Relaxed surfaces of CuGe2As3 (Cc)

Miller indices refer to the conventional cell with roughly a = 6.8 Å, b = 11.8 Å, c = 6.8 Å, beta = 109.2°. A slab's termination, or an adsorbate's site, needn't be the most stable one. Unless it was free, the lattice is the bulk crystal's, which may come from another functional.

A (13-1) slab (24 As, 8 Cu and 16 Ge atoms), relaxed in PBEsol with the first 24 atoms held:
48
Lattice="7.9143 0 0 2.0065 10.2548 0 0 0 24.7603" pbc="T T F"
As 1.945 2.873 10.307
As 9.773 9.664 10.296
As 5.902 2.934 10.394
As 4.009 6.215 10.445
As 7.785 6.348 10.44
As 5.997 9.616 10.42
Ge 3.854 8.587 11.145
Ge 3.92 1.688 11.239
Ge 7.877 1.663 11.204
Cu 5.952 5.129 11.185
Ge 1.866 5.191 11.176
Cu 7.94 8.558 11.2
As 5.797 5.116 13.522
As 7.89 8.579 13.533
As 2.021 5.067 13.646
As 3.933 8.64 13.619
As 7.948 1.666 13.67
As 3.809 1.8 13.666
Cu 1.976 0.58 14.411
Ge 5.804 0.642 14.402
Cu 3.964 4.009 14.426
Ge 7.792 4.038 14.371
Ge 5.908 7.369 14.43
Ge 1.95 7.394 14.464
As 5.875 0.519 7.028
As 1.91 7.411 6.99
As 5.873 7.381 7.016
As 3.834 3.947 7.062
As 7.907 3.926 7.128
As 1.739 0.596 7.673
Ge 5.845 2.821 7.918
Cu 9.748 9.588 7.944
Cu 1.936 2.87 7.982
Ge 3.846 6.241 7.96
Ge 7.89 6.235 7.982
Ge 5.891 9.694 7.954
As 2.157 0.438 16.783
As 5.971 0.564 16.823
As 7.955 3.948 16.83
As 4.211 4.109 16.76
As 2.044 7.436 16.893
As 5.992 7.429 16.887
Cu 7.982 6.246 17.05
Cu 2.092 9.74 17
Ge 2.192 2.788 17.153
Ge 4.005 6.321 17.94
Ge 6.01 2.775 17.99
Ge 6.081 9.68 18.026

A (11-1) slab (18 As, 6 Cu and 12 Ge atoms), relaxed in PBEsol with the first 12 atoms held:
36
Lattice="6.8441 0 0 2.2772 7.5797 0 0 0 28.1395" pbc="T T F"
Ge 3.795 1.063 12.117
Cu 4.849 4.743 12.155
As 1.431 1.691 12.501
As 2.661 5.453 12.546
Ge 1.415 3.765 13.877
Ge 2.59 7.544 13.895
As 5.984 4.564 14.196
As 4.812 0.595 14.328
Ge 4.912 2.803 15.465
Cu 6.016 6.469 15.527
As 2.56 3.347 16.023
As 3.86 7.278 15.953
As 3.432 1.147 7.255
As 4.923 4.845 7.445
Ge 7.369 5.179 7.387
Cu 7.658 7.556 7.681
Ge 4.857 6.956 8.734
Ge 3.788 3.067 8.793
As 0.252 0.06 9.217
As 1.412 3.721 9.238
Cu 7.149 2.031 10.461
Ge 8.258 5.872 10.458
As 4.981 2.793 10.906
As 5.901 6.456 10.958
Ge 2.698 5.554 17.144
Cu 1.504 1.605 17.326
As 7.198 6.291 17.459
As 6.174 2.445 17.678
Ge 4.917 0.688 18.953
Ge 6.325 4.629 18.997
As 3.896 5.08 19.272
As 2.652 1.637 19.417
Ge 3.517 7.373 19.915
Cu 2.216 3.773 20.213
As 8.196 7.389 21.052
As 7.385 5.041 21.182

A (001) slab (12 As, 4 Cu and 8 Ge atoms), relaxed in PBEsol with the first 12 atoms held:
24
Lattice="6.8272 0 0 -3.4136 5.9321 0 0 0 24.7499" pbc="T T F"
As -0.104 0.9 10.302
As 3.346 3.019 10.406
As 0.092 4.958 10.387
Ge 2.167 0.969 11.142
Ge -1.112 2.945 11.15
Cu 2.286 4.934 11.215
As 2.179 5.032 13.535
As 2.375 0.974 13.619
As -1.198 2.913 13.638
Cu 4.569 0.998 14.448
Ge 1.171 2.987 14.382
Ge -2.378 4.963 14.374
As 4.541 0.861 7.027
As -2.404 4.874 7.046
As 1.03 2.793 7.303
Ge 3.408 2.837 7.934
Ge -0.115 4.885 7.921
Cu -0.095 0.842 7.952
As 4.872 0.778 16.796
As 1.256 2.78 16.849
As -2.102 4.885 16.821
Cu 0.189 4.816 17.043
Ge 3.645 2.743 17.292
Ge 0.185 0.837 18.047

A (100) slab (24 As, 8 Cu and 16 Ge atoms), relaxed in PBEsol with the first 24 atoms held:
48
Lattice="6.8488 0 0 0 11.8641 0 0 0 24.8209" pbc="T T F"
Ge 5.696 0.969 10.292
Ge 2.272 10.895 10.292
Ge 2.235 2.987 10.422
Cu 5.726 4.934 10.429
Cu 2.302 6.93 10.429
Ge 5.66 8.877 10.422
As 1.102 5.032 11.094
As 4.526 6.832 11.094
As 4.612 3.019 11.162
As 1.188 8.845 11.162
As 1.117 0.974 11.307
As 4.541 10.89 11.307
Ge 1.145 4.963 13.514
Ge 4.569 6.901 13.514
Ge 4.533 2.945 13.644
Ge 1.108 8.919 13.644
Cu 1.175 0.998 13.651
Cu 4.599 10.866 13.651
As 3.399 0.9 14.316
As 6.824 10.964 14.316
As 0.061 2.913 14.384
As 3.485 8.951 14.384
As 3.414 4.958 14.529
As 6.838 6.906 14.529
Ge 3.388 5.007 6.929
Ge 6.812 6.857 6.929
Ge 6.802 3.059 6.967
Ge 3.377 8.805 6.967
Cu 3.409 1.026 7.726
Cu 6.833 10.838 7.726
As 5.722 0.999 7.86
As 2.298 10.865 7.86
As 2.266 3.018 7.967
As 5.69 8.846 7.967
As 5.625 4.963 8.07
As 2.201 6.901 8.07
Ge 3.441 1.014 16.761
Ge 0.017 10.85 16.761
Ge 0.092 2.923 16.883
Cu 3.456 4.838 16.863
Cu 0.031 7.026 16.863
Ge 3.516 8.942 16.883
As 5.734 5.03 17.183
As 2.31 6.834 17.183
As 5.722 0.955 17.798
As 2.361 2.96 17.805
As 5.785 8.904 17.805
As 2.297 10.909 17.798

A (221) slab (30 As, 10 Cu and 20 Ge atoms), relaxed in PBEsol with the first 22 atoms held:
60
Lattice="6.8441 0 0 1.183 16.2464 0 0 0 25.6602" pbc="T T F"
As 4.344 3.367 10.817
Cu 0.867 0.305 10.872
Ge 1.998 3.999 11.248
As 5.467 7.121 11.221
Ge 3.116 7.838 11.526
As 6.596 11.003 11.488
As 7.759 14.714 11.779
Ge 4.232 11.589 11.934
As 0.729 2.177 12.242
Ge 5.484 15.3 12.409
As 1.927 6.014 12.708
Cu 5.417 2.867 12.842
Cu 6.583 6.636 13.227
As 3.216 9.698 13.172
Ge 0.87 10.33 13.602
As 4.34 13.452 13.576
As 4.285 1.089 13.843
Ge 1.988 14.169 13.881
As 5.448 4.799 14.134
Ge 1.921 1.674 14.289
As 6.445 8.508 14.596
Ge 3.173 5.385 14.763
As 3.305 2.721 7.124
Ge 0.77 2.894 7.432
As 3.949 5.104 7.42
As 5.63 10.172 7.93
As 6.542 12.483 8.07
Cu 2.344 6.325 8.592
As 6.643 0.984 8.785
Cu 3.568 10.162 8.977
Ge 1.73 14.821 8.962
Ge 4.297 1.615 9.11
As 0.806 4.691 9.177
Ge 4.81 13.666 9.266
As 2.043 8.465 9.427
Ge 5.216 5.239 9.522
Ge 6.493 9.076 9.947
As 2.949 12.189 9.936
Cu 7.395 12.923 10.285
As 4.305 15.932 10.265
As 7.466 12.358 14.952
Cu 4.349 9.386 15.237
As 2.217 15.969 15.553
Cu 5.339 13.184 15.675
As 1.89 3.603 15.866
Ge 5.478 0.432 16.002
As 3.213 7.444 16.079
Ge 6.337 4.254 16.346
Ge 0.861 7.883 16.596
As 4.05 11.388 16.61
Cu 3.425 14.354 16.933
Cu 3.647 2.917 17.115
Ge 1.65 11.709 17.081
As 5.952 14.745 17.34
As 5.738 2.254 17.645
Ge 5.11 9.5 17.679
As 6.591 6.146 17.924
As 7.51 9.739 18.214
As 1.386 13.865 18.192
Ge 4.269 7.155 18.37

A (021) slab (36 As, 12 Cu and 24 Ge atoms), relaxed in PBEsol with the first 28 atoms held:
72
Lattice="8.8492 0 0 -1.7777 13.5382 0 0 0 27.2523" pbc="T T F"
Ge 5.938 0.761 11.224
Ge 5.049 7.53 11.224
As -0.221 4.483 11.441
As -1.11 11.252 11.441
Cu 0.654 2.385 12.019
Cu -0.235 9.154 12.019
As 3.299 6.086 12.191
As 2.41 12.855 12.191
Cu 4.206 3.992 12.734
Cu 3.317 10.761 12.734
As 7.766 1.088 12.883
As 6.877 7.857 12.883
Ge 7.68 5.573 13.44
Ge 6.791 12.342 13.44
As 2.4 2.722 13.515
As 1.511 9.491 13.515
Ge 3.262 0.545 14.134
Ge 2.374 7.315 14.134
As 5.821 4.312 14.374
As 4.932 11.081 14.374
Ge 6.776 2.147 14.89
Ge 5.887 8.916 14.89
As 0.616 5.894 15.146
As -0.273 12.663 15.146
Ge 1.517 3.623 15.595
Ge 0.628 10.392 15.595
As 5.096 0.576 15.812
As 4.207 7.345 15.812
As 4.838 1.845 7.353
As 7.003 2.818 7.732
As -1.023 10.483 7.87
Cu 2.771 13.156 8.119
As 2.138 4.824 8.355
As 1.29 11.382 8.548
Cu 3.954 6.175 8.555
Cu 8.475 1.318 8.756
Ge 2.668 9.188 8.832
Cu 7.648 8.461 9.006
As 4.952 13.319 9.046
Ge 3.393 2.818 9.1
As 6.075 6.732 9.151
Ge 6.121 11.11 9.624
Ge 6.784 4.362 9.7
As 1.547 1.444 9.997
As 0.825 8.232 10.156
Ge 1.522 5.931 10.436
Ge 0.613 12.75 10.499
As 4.235 9.804 10.744
As 5.058 3.067 10.875
As -0.18 2.041 16.445
Cu 4.246 12.022 16.447
Cu 5.417 5.392 16.489
As -1.131 8.921 16.556
As 3.47 4.1 16.938
Cu -0.108 6.877 17.134
Cu -1.099 13.51 17.166
As 2.375 10.799 17.303
Ge 4.202 1.908 17.668
Ge 3.127 8.444 17.802
As 6.134 11.986 17.923
As 7.181 5.408 18.138
Ge 7.944 3.077 18.527
As 2.293 0.781 18.668
Ge 6.993 9.795 18.784
As 1.396 7.081 18.918
Ge 2.539 4.897 19.016
Ge 5.029 5.983 19.041
Ge 4.192 12.942 18.953
As 5.957 1.843 19.408
As 4.941 8.433 19.429
Ge 1.835 12.069 19.555
As 1.272 2.793 19.924

A (241) slab (36 As, 12 Cu and 24 Ge atoms), relaxed in PBEsol with the first 28 atoms held:
72
Lattice="8.8492 0 0 -0.8817 15.2483 0 0 0 25.5072" pbc="T T F"
As 2.924 7.11 10.676
Ge 1.191 15.177 10.674
Ge 5.587 1.675 10.973
As 6.568 8.849 10.951
As 1.139 10.644 11.158
Ge 0.281 3.5 11.403
As 4.623 12.345 11.577
Cu 3.754 5.201 11.73
As -0.648 14.193 12.026
Cu 7.306 6.927 12.066
As 3.753 0.688 12.33
Ge 2.022 8.713 12.346
As 7.345 2.259 12.616
Ge 5.612 10.326 12.615
As 2.139 3.998 12.891
Ge 0.277 12.073 12.913
As 5.56 5.793 13.099
Ge 3.82 13.897 13.343
As 0.194 7.494 13.517
Cu 8.175 0.35 13.671
Cu 2.878 2.076 14.006
As 3.773 9.342 13.966
Ge 6.443 3.862 14.286
As 7.292 11.086 14.27
Ge 1.184 5.475 14.555
As 2.035 12.656 14.557
As 5.679 14.395 14.831
Ge 4.698 7.222 14.853
As 1.395 4.687 7.389
As 8.182 3.336 7.471
As 6.232 7.024 7.788
Ge -0.515 14.134 7.946
Ge 4.743 12.045 7.966
Ge 3.076 2.862 8.162
As 8.357 8.251 8.184
As 3.455 10.055 8.225
Cu 8.35 1.149 8.437
Cu 3.731 14.139 8.428
As 7.166 11.979 8.707
Ge 6.664 4.761 8.832
As 1.607 13.47 9.011
Ge 0.998 6.502 9.088
As 6.357 0.2 9.176
Ge 4.745 8.344 9.395
As 1.265 1.999 9.668
Cu 8.169 10.056 9.741
As 4.639 3.79 9.987
Cu 2.985 11.645 10
Ge 6.459 13.556 10.441
As 8.187 5.508 10.555
As 1.104 1.013 14.905
Ge 8.263 9.015 15.299
As 4.687 2.638 15.37
Cu 2.887 10.749 15.649
As 8.204 4.426 16.002
Cu 6.436 12.457 16.04
Ge 1.276 14.501 16.134
As 2.912 6.104 16.203
Ge 5.727 0.716 16.543
As 6.373 7.922 16.55
Ge 0.518 2.276 16.858
As 0.969 10.036 16.869
Cu 6.394 5.566 17.05
Cu 1.861 7.951 17.057
As 4.286 11.935 17.133
Ge 4.335 4.232 17.231
As 8.017 13.789 17.246
Ge 5.885 10.298 17.472
As 3.66 0.261 17.903
As 7.776 0.692 18.069
Ge 8.064 11.351 18.136
As 2.652 2.515 18.304

A (010) slab (12 As, 4 Cu and 8 Ge atoms), relaxed in PBEsol:
24
Lattice="6.8272 0 0 -2.2615 6.4646 0 0 0 24.2037" pbc="T T F"
As -0.063 2.439 7.018
As 2.219 5.613 7.027
Ge 6.549 0.155 7.69
Cu 1.946 3.399 7.664
As 3.428 2.376 9.097
Ge 1.252 6.36 9.109
Ge -1.005 3.065 9.162
As -1.071 5.547 9.234
Cu 0.035 0.003 11.036
Ge 2.243 3.096 11.144
As 2.442 5.576 11.124
As -0.051 2.307 11.277
As -1.182 5.539 12.927
As 3.573 2.343 13.08
Ge 1.112 6.328 13.06
Cu -1.095 3.235 13.167
As 0.06 2.315 14.969
Ge -2.136 6.297 15.041
Ge 2.382 3.128 15.095
As 2.297 5.609 15.106
Cu 3.077 0.166 16.539
Ge 5.418 3.387 16.513
As 3.35 2.38 17.177
As -1.193 5.671 17.186

A (13-3) slab (36 As, 12 Cu and 24 Ge atoms), relaxed in PBEsol with the first 24 atoms held:
72
Lattice="11.8348 0 0 3.9312 11.1891 0 0 0 24.1704" pbc="T T F"
As 15.328 10.566 11.024
Ge 5.411 3.549 11.119
Cu 9.375 3.51 11.067
Ge 1.583 3.608 11.087
As 7.498 4.896 11.077
As 11.285 4.869 11.12
As 3.513 5.071 11.081
Cu 9.377 9.091 11.076
Ge 13.315 9.114 11.14
Ge 5.541 9.175 11.107
As 11.264 10.485 11.105
As 7.54 10.54 11.169
Cu 3.467 0.717 13.044
As 9.42 7.773 13.001
Ge 7.51 0.815 13.065
Ge 11.338 0.756 13.096
As 1.59 2.103 13.054
As 5.378 2.076 13.097
As 9.44 2.278 13.058
Cu 3.47 6.298 13.054
Ge 7.407 6.321 13.117
Ge 11.468 6.382 13.084
As 5.356 7.692 13.082
As 13.467 7.747 13.146
As 3.567 5.164 6.627
As 15.276 10.564 6.604
As 7.356 10.76 6.999
As 11.324 10.753 6.987
As 7.5 4.938 7.168
As 11.407 5.019 7.21
Cu 5.364 4.097 7.646
Cu 9.341 9.665 7.575
Ge 1.826 4.103 7.743
Ge 13.361 9.664 7.697
Ge 5.32 9.704 7.791
Ge 9.436 3.867 8.166
Cu 11.497 0.351 8.845
Cu 3.426 5.972 8.885
As 5.476 2.239 9.045
Ge 3.529 0.7 9.142
Ge 7.461 0.744 9.102
As 1.458 2.084 9.13
Ge 7.461 6.416 9.081
As 5.245 7.624 9.144
As 9.377 7.925 9.097
Ge 11.315 6.456 9.189
As 13.513 7.674 9.151
As 9.644 1.832 9.333
As 3.526 4.869 14.873
As 15.116 10.411 15.036
As 11.429 10.471 15.006
As 7.403 10.703 15.037
Ge 1.48 3.515 15.105
Ge 5.621 3.551 15.116
As 11.277 4.93 15.072
Ge 9.271 9.136 15.121
Ge 5.523 9.181 15.085
As 7.679 4.902 15.156
Cu 13.233 8.89 15.21
Cu 9.429 3.168 15.27
Ge 11.161 1.389 16.274
Ge 11.677 7.046 16.292
Ge 7.416 1.276 16.452
Ge 3.599 6.639 16.486
Cu 7.689 6.836 16.474
Cu 3.416 1.239 16.567
As 5.629 7.773 17.065
As 1.413 2.278 17.16
As 5.384 2.331 17.194
As 9.618 7.968 17.201
As 13.612 7.86 17.416
As 9.309 2.192 17.546

A (100) slab (48 As, 16 Cu and 32 Ge atoms), relaxed in PBEsol with the first 28 atoms held:
96
Lattice="6.8488 0 0 0 23.7282 0 0 0 27.0285" pbc="T T F"
As 1.117 0.974 11.307
As 4.541 10.89 11.307
As 1.117 12.838 11.307
As 4.541 22.755 11.307
Ge 1.145 4.963 13.514
Ge 4.569 6.901 13.514
Ge 1.145 16.827 13.514
Ge 4.569 18.766 13.514
Ge 4.533 2.945 13.644
Ge 1.108 8.919 13.644
Ge 4.533 14.809 13.644
Ge 1.108 20.783 13.644
Cu 1.175 0.998 13.651
Cu 4.599 10.866 13.651
Cu 1.175 12.862 13.651
Cu 4.599 22.73 13.651
As 3.399 0.9 14.316
As 6.824 10.964 14.316
As 3.399 12.764 14.316
As 6.824 22.828 14.316
As 0.061 2.913 14.384
As 3.485 8.951 14.384
As 0.061 14.777 14.384
As 3.485 20.815 14.384
As 3.414 4.958 14.529
As 6.838 6.906 14.529
As 3.414 16.822 14.529
As 6.838 18.77 14.529
Ge 6.757 14.791 6.904
Ge 3.333 20.802 6.904
Ge 3.369 16.84 7.027
Ge 6.793 18.753 7.027
Cu 3.31 1.312 7.807
Cu 6.734 10.552 7.807
Cu 3.343 12.657 7.751
As 5.682 12.655 7.821
As 2.258 22.938 7.821
Cu 6.767 22.935 7.751
As 5.641 1.292 7.879
As 5.342 5.668 7.943
As 1.918 6.196 7.943
As 2.217 10.572 7.879
As 2.25 14.726 7.92
As 5.674 20.866 7.92
As 2.3 3.487 7.988
As 5.724 8.377 7.988
Ge 6.657 3.604 8.144
Ge 3.232 8.26 8.144
As 5.644 16.753 8.093
As 2.22 18.839 8.093
Cu 5.78 4.91 10.177
Cu 2.356 6.954 10.177
Ge 5.705 12.793 10.234
Ge 2.281 22.8 10.234
Ge 5.684 0.983 10.294
Ge 2.26 10.881 10.294
Ge 2.273 3.027 10.415
Ge 5.697 8.837 10.415
Ge 2.249 14.816 10.362
Ge 5.673 20.776 10.362
Cu 5.746 16.771 10.476
Cu 2.322 18.821 10.476
As 1.123 5.106 11.089
As 4.548 6.758 11.089
As 4.609 14.846 11.144
As 1.145 16.889 11.067
As 4.569 18.704 11.067
As 1.184 20.746 11.144
As 4.651 3.069 11.181
As 1.227 8.795 11.181
Ge 3.489 0.997 16.76
Cu 3.316 4.768 16.78
Cu 6.74 7.096 16.78
Ge 0.064 10.867 16.76
Ge 3.453 12.876 16.759
Ge 0.028 22.717 16.759
Ge 0.001 3.005 16.914
Ge 3.426 8.859 16.914
Ge 0.103 14.793 16.883
Cu 3.466 16.691 16.864
Cu 0.042 18.901 16.864
Ge 3.527 20.799 16.883
As 5.746 16.9 17.178
As 2.321 18.692 17.178
As 5.639 5.082 17.594
As 2.215 6.782 17.594
As 5.746 0.966 17.83
As 2.322 10.898 17.83
As 5.737 12.815 17.805
As 2.371 14.815 17.811
As 5.796 20.778 17.811
As 2.312 22.778 17.805
As 2.288 2.882 17.896
As 5.712 8.983 17.896
Ge 3.487 4.973 19.154
Ge 0.063 6.891 19.154

A (31-1) slab (30 As, 10 Cu and 20 Ge atoms), relaxed in PBEsol with the first 24 atoms held:
60
Lattice="8.8492 0 0 -3.5249 13.2377 0 0 0 25.4188" pbc="T T F"
Ge 3.244 1.17 10.766
As 3.185 9.471 10.786
Cu 1.57 7.803 10.878
As 5.084 2.831 10.965
As 0.709 12.274 11.54
Ge 0.616 3.997 11.644
As 2.4 5.731 11.56
Ge -1.119 10.586 11.636
Ge 8.579 0.201 12.249
As -0.236 8.402 12.243
As 1.564 1.867 12.449
Cu 6.867 6.874 12.372
As -1.243 4.749 13.021
Ge 4.14 9.686 13.001
Cu 5.991 3.08 13.113
As -2.87 11.346 13.2
As 6.821 1.009 13.795
As 5.13 7.552 13.775
Ge 3.302 5.864 13.871
Ge 1.512 12.513 13.879
As 4.185 3.68 14.478
Ge 0.626 8.716 14.484
Cu 2.439 2.152 14.607
As 2.46 10.382 14.684
As 3.568 8.993 7.278
As 3.362 4.907 7.772
As 2.057 10.893 7.781
Ge 7.291 5.67 8.207
Ge 2.437 7.077 8.224
Ge 0.082 9.68 8.3
Cu 1.765 3.392 8.495
As 2.167 1.162 8.618
As 0.2 7.377 8.898
Ge 6.607 2.107 9.021
Cu -2.719 12.673 9.121
As -2.017 10.482 9.31
As -0.36 3.76 9.389
Ge 4.998 8.7 9.373
As 7.592 0.018 10.008
Ge 4.162 4.901 10.06
Cu 2.396 11.556 10.066
As 5.994 6.563 10.194
As -0.595 13.011 15.068
Ge -0.385 5.039 15.28
As 1.55 6.622 15.418
Cu -2.257 11.367 15.5
As 0.421 2.772 15.791
Ge 6.023 7.862 16.048
Ge 7.616 0.897 16.117
As -0.994 9.471 16.187
Cu 4.049 10.677 16.404
Ge 5.095 4.154 16.712
Ge 3.759 1.16 16.775
As 6.928 5.781 17.029
As 5.328 12.431 17.196
Cu 2.959 6.603 17.251
As 4.055 8.574 17.269
Ge 2.153 2.844 17.449
As 5.896 1.944 17.584
As 3.366 4.658 18.417

A (101) slab (36 As, 12 Cu and 24 Ge atoms), relaxed in PBEsol with the first 24 atoms held:
72
Lattice="11.1533 0 0 0 11.8641 0 0 0 24.215" pbc="T T F"
As 9.791 0.9 11.027
As 4.214 5.032 11.027
Ge 0.055 6.901 11.049
Ge 5.632 10.895 11.049
Ge 11.104 2.945 11.133
Ge 5.527 2.987 11.133
As 4.245 8.845 11.132
As 9.821 8.951 11.132
As 4.103 0.974 11.209
As 9.68 4.958 11.209
Cu 5.577 6.93 11.178
Cu 0.001 10.866 11.178
Ge 8.427 0.969 13.027
Ge 2.85 4.963 13.027
As 7.009 6.832 13.006
As 1.432 10.964 13.006
As 1.463 2.913 13.111
As 7.04 3.019 13.111
Ge 2.746 8.919 13.112
Ge 8.322 8.877 13.112
Cu 2.796 0.998 13.156
Cu 8.372 4.934 13.156
As 1.322 6.906 13.188
As 6.898 10.89 13.188
As 9.596 0.75 6.724
As 4.019 5.182 6.724
As 4.038 1.17 7.049
As 9.614 4.762 7.049
As 9.676 8.72 7.073
As 4.099 9.076 7.073
Ge 5.224 7.028 7.615
Ge 10.801 10.768 7.615
Cu 10.711 6.73 7.731
Cu 5.135 11.066 7.731
Ge 10.418 2.625 7.944
Ge 4.842 3.307 7.944
Cu 8.617 1.1 8.98
Cu 3.041 4.832 8.98
As 1.495 6.683 9.03
As 7.071 11.113 9.03
Ge 2.799 0.937 9.08
As 6.968 2.94 9.148
As 1.392 2.992 9.148
Ge 8.376 4.995 9.08
Ge 2.803 8.796 9.105
Ge 8.38 9 9.105
As 6.952 6.994 9.292
As 1.376 10.802 9.292
As 4.523 0.746 14.904
As 10.1 5.186 14.904
Ge 5.533 6.889 14.942
Ge 11.11 10.907 14.942
As 9.644 1.023 15.146
Ge 5.596 2.934 15.104
Ge 0.019 2.998 15.104
As 4.067 4.909 15.146
As 9.777 8.836 15.079
As 4.2 8.96 15.079
Cu 0.349 7.087 15.365
Cu 5.925 10.71 15.365
Ge 2.496 0.925 16.071
Ge 8.072 5.007 16.071
Ge 2.19 8.587 16.478
Ge 7.767 9.209 16.478
Cu 7.818 0.958 16.594
Cu 2.242 4.974 16.594
As 6.855 6.943 17.001
As 1.279 10.853 17.001
As 1.391 2.829 17.072
As 6.968 3.103 17.072
As 1.214 6.803 17.592
As 6.791 10.993 17.592
